Relaxed crystal structures

ScNb3O6 (P6322), relaxed in HSE06:
{"group": "P6_322", "cell": {"a": 5.018, "c": 10.784}, "sites": [["Sc", "2c", "1/3", "2/3", 0.25], ["Nb", "6g", 0.331, 0, 0], ["O", "12i", 0.6539, -0.0115, 0.1203]]}

AlNb3O6 (P6322), relaxed in HSE06:
{"group": "P6_322", "cell": {"a": 4.997, "c": 10.025}, "sites": [["Al", "2c", "1/3", "2/3", 0.25], ["Nb", "6g", 0.3305, 0, 0], ["O", "12i", 0.6394, -0.0252, 0.131]]}

KNbO2 (P63/mmc), relaxed in HSE06:
{"group": "P6_3/mmc", "cell": {"a": 2.998, "c": 12.864}, "sites": [["K", "2a", 0, 0, 0], ["Nb", "2d", "1/3", "2/3", 0.75], ["O", "4f", "1/3", "2/3", 0.1512]]}

YNb3O6 (P6322), relaxed in HSE06:
{"group": "P6_322", "cell": {"a": 5.028, "c": 11.515}, "sites": [["Y", "2c", "1/3", "2/3", 0.25], ["Nb", "6g", 0.3314, 0, 0], ["O", "12i", 0.6596, -0.0062, 0.1125]]}

NbIrGe (F-43m), relaxed in HSE06:
{"group": "F-43m", "cell": {"a": 5.963}, "sites": [["Nb", "4a", 0, 0, 0], ["Ge", "4b", 0.5, 0.5, 0.5], ["Ir", "4c", 0.25, 0.25, 0.25]]}

NbPtGa (F-43m), relaxed in HSE06:
{"group": "F-43m", "cell": {"a": 6.011}, "sites": [["Nb", "4a", 0, 0, 0], ["Ga", "4b", 0.5, 0.5, 0.5], ["Pt", "4c", 0.25, 0.25, 0.25]]}

NbIrSi (F-43m), relaxed in HSE06:
{"group": "F-43m", "cell": {"a": 5.895}, "sites": [["Nb", "4a", 0, 0, 0], ["Si", "4b", 0.5, 0.5, 0.5], ["Ir", "4c", 0.25, 0.25, 0.25]]}

ScNb3O6 (P-62m), relaxed in r2SCAN:
{"group": "P-62m", "cell": {"a": 5.03, "c": 5.476}, "sites": [["Sc", "1a", 0, 0, 0], ["Nb", "3g", 0.3383, 0, 0.5], ["O", "6i", 0.6814, 0, 0.2612]]}

YNb3O6 (R32), relaxed in HSE06:
{"group": "R32", "cell": {"a": 5.022, "c": 17.337}, "sites": [["Y", "3a", 0, 0, 0], ["Nb", "9e", 0.3314, 0, 0.5], ["O", "18f", 0.675, 0.001, 0.0918]]}

YNb3O6 (P-62m), relaxed in HSE06:
{"group": "P-62m", "cell": {"a": 5.023, "c": 5.776}, "sites": [["Y", "1a", 0, 0, 0], ["Nb", "3g", 0.3373, 0, 0.5], ["O", "6i", 0.6751, 0, 0.2754]]}
